Relaxed structures: R-3m Sr2NBr(10-14) on F-43m GaAs(110)

2 cells of Sr2NBr(10-14) on 3 of GaAs(110), with [1-210] along [1-10]; the film is strained by +1.8% and −1.2% in the plane and +0.1% along its normal. The learned potential PET-MAD placed the film on the substrate, for up to three pairs of terminations. DFT then relaxed up to 6 Å on each side of the interface, with the rest of the substrate held and the rest of the film rigid, and the same atoms of each slab alone.

The interface (36 As, 14 Br, 36 Ga, 14 N and 28 Sr atoms), relaxed in r2SCAN+rVV10:
128
Lattice="3.9949 0 0 0 16.9491 0 0 0 56" pbc="T T F"
As 3.987 1.229 6.63
As 3.987 6.878 6.63
As 3.987 12.528 6.63
Ga 1.99 2.421 7.299
Ga 1.99 8.071 7.299
Ga 1.99 13.72 7.299
Ga 3.994 0.015 8.784
Ga 3.994 5.665 8.784
Ga 3.994 11.314 8.784
As 1.995 4.246 8.884
As 1.995 9.896 8.884
As 1.995 15.546 8.884
As 3.994 1.387 10.85
As 3.994 7.037 10.85
As 3.994 12.687 10.85
Ga 1.997 2.811 10.881
Ga 1.997 8.46 10.881
Ga 1.997 14.11 10.881
Ga 0 0 12.863
As 1.998 4.237 12.863
Ga 0 5.65 12.863
As 1.998 9.887 12.863
Ga 0 11.299 12.863
As 1.998 15.537 12.863
As 0 1.412 14.86
Ga 1.998 2.825 14.86
As 0 7.062 14.86
Ga 1.998 8.475 14.86
As 0 12.712 14.86
Ga 1.998 14.124 14.86
Ga 0 0 16.858
As 1.998 4.237 16.858
Ga 0 5.65 16.858
As 1.998 9.887 16.858
Ga 0 11.299 16.858
As 1.998 15.537 16.858
As 0 1.412 18.855
Ga 1.998 2.825 18.855
As 0 7.062 18.855
Ga 1.998 8.475 18.855
As 0 12.712 18.855
Ga 1.998 14.124 18.855
Ga 0 0 20.853
As 1.998 4.237 20.853
Ga 0 5.65 20.853
As 1.998 9.887 20.853
Ga 0 11.299 20.853
As 1.998 15.537 20.853
As 0 1.412 22.85
Ga 1.998 2.825 22.85
As 0 7.062 22.85
Ga 1.998 8.475 22.85
As 0 12.712 22.85
Ga 1.998 14.124 22.85
As 1.998 4.213 24.836
Ga 0 5.616 24.783
As 1.997 10.001 24.799
Ga 0 16.878 24.8
As 1.997 15.471 24.897
Ga 0 11.432 24.988
As 0 7.171 26.666
Ga 1.998 8.566 26.722
As 0 1.39 26.804
Ga 1.997 2.787 26.821
Ga 1.997 13.991 26.909
As 3.994 12.581 27.18
Ga 3.994 5.437 28.268
Ga 0 16.593 28.456
As 1.997 4.219 28.808
As 1.999 9.264 29.026
As 1.997 15.393 29.05
Ga 0.001 10.27 29.862
Sr 1.999 12.491 31.234
N 0.001 10.766 31.686
Sr 2 3.59 31.764
Br 0.002 6.367 31.814
Sr 2 0.32 32.095
Sr 2 8.771 32.086
Br 0.002 14.71 32.055
N 0.003 2.031 32.163
Sr 0.002 10.569 34.407
Sr 0.003 1.945 34.573
N 2 8.85 34.635
Br 2 12.951 34.679
N 2 0.238 34.817
Br 2 4.588 34.774
Sr 0.003 7.075 34.974
Sr 0.003 15.529 35.028
Sr 2.001 0.252 37.357
Sr 2.001 8.726 37.357
Br 0.002 2.783 37.619
N 0.003 7.021 37.619
Br 0.002 11.257 37.619
N 0.003 15.495 37.619
Sr 1.999 5.316 37.877
Sr 1.999 13.79 37.877
Sr 0.003 6.953 40.244
Sr 0.003 15.428 40.244
Br 1.999 1.01 40.506
N 2 5.248 40.506
Br 1.999 9.484 40.506
N 2 13.722 40.506
Sr 0.002 3.542 40.765
Sr 0.002 12.017 40.765
Sr 2.001 5.18 43.132
Sr 2.001 13.655 43.132
N 0.003 3.475 43.394
Br 0.002 7.711 43.394
N 0.003 11.949 43.394
Br 0.002 16.186 43.394
Sr 1.999 1.77 43.652
Sr 1.999 10.244 43.652
Sr 0.004 3.402 46.045
Sr 0.004 11.877 46.045
N 1.995 1.713 46.27
Br 1.994 5.904 46.279
N 1.995 10.188 46.27
Br 1.994 14.379 46.279
Sr 3.987 8.447 46.464
Sr 3.987 16.922 46.464
Sr 1.992 1.558 48.88
N 3.989 8.257 48.931
Sr 1.992 10.033 48.88
N 3.989 16.731 48.931
Sr 1.994 6.731 49.337
Sr 1.994 15.206 49.337
Br 3.99 4.091 49.364
Br 3.99 12.565 49.364

The strained slab of R-3m Sr2NBr(10-14) alone (14 Br, 14 N and 28 Sr atoms), relaxed in r2SCAN+rVV10:
56
Lattice="3.9949 0 0 0 16.9491 0 0 0 30.72" pbc="T T F"
Br 0.002 6.416 6.489
Br 0.002 14.89 6.491
Sr 2 3.78 6.551
Sr 2 12.254 6.552
Sr 2.002 0.476 7
N 0.001 2.245 6.96
Sr 2.002 8.95 7.001
N 0.001 10.719 6.96
Sr 0.003 2.067 9.412
Sr 0.003 10.542 9.413
N 2.002 0.318 9.593
Br 2.002 4.61 9.574
N 2.002 8.792 9.593
Br 2.002 13.084 9.574
Sr 0.006 7.107 9.825
Sr 0.006 15.582 9.823
Sr 2.005 0.273 12.211
Sr 2.005 8.747 12.211
Br 0.006 2.803 12.473
N 0.006 7.041 12.474
Br 0.006 11.278 12.473
N 0.006 15.516 12.474
Sr 2.003 5.336 12.732
Sr 2.003 13.811 12.732
Sr 0.007 6.974 15.099
Sr 0.007 15.449 15.099
Br 2.003 1.03 15.361
N 2.004 5.268 15.361
Br 2.003 9.505 15.361
N 2.004 13.743 15.361
Sr 0.006 3.563 15.619
Sr 0.006 12.038 15.619
Sr 2.005 5.201 17.986
Sr 2.005 13.676 17.986
N 0.006 3.495 18.249
Br 0.006 7.732 18.249
N 0.006 11.97 18.249
Br 0.006 16.206 18.249
Sr 2.003 1.79 18.507
Sr 2.003 10.265 18.507
Sr 0.008 3.423 20.899
Sr 0.008 11.898 20.899
N 1.999 1.734 21.124
Br 1.998 5.925 21.133
N 1.999 10.208 21.124
Br 1.998 14.4 21.133
Sr 3.991 8.468 21.319
Sr 3.991 16.942 21.319
Sr 1.997 1.579 23.735
Sr 1.997 10.054 23.735
N 3.993 8.277 23.785
N 3.993 16.752 23.785
Br 3.994 4.111 24.219
Sr 1.998 6.752 24.192
Br 3.994 12.586 24.219
Sr 1.998 15.227 24.192
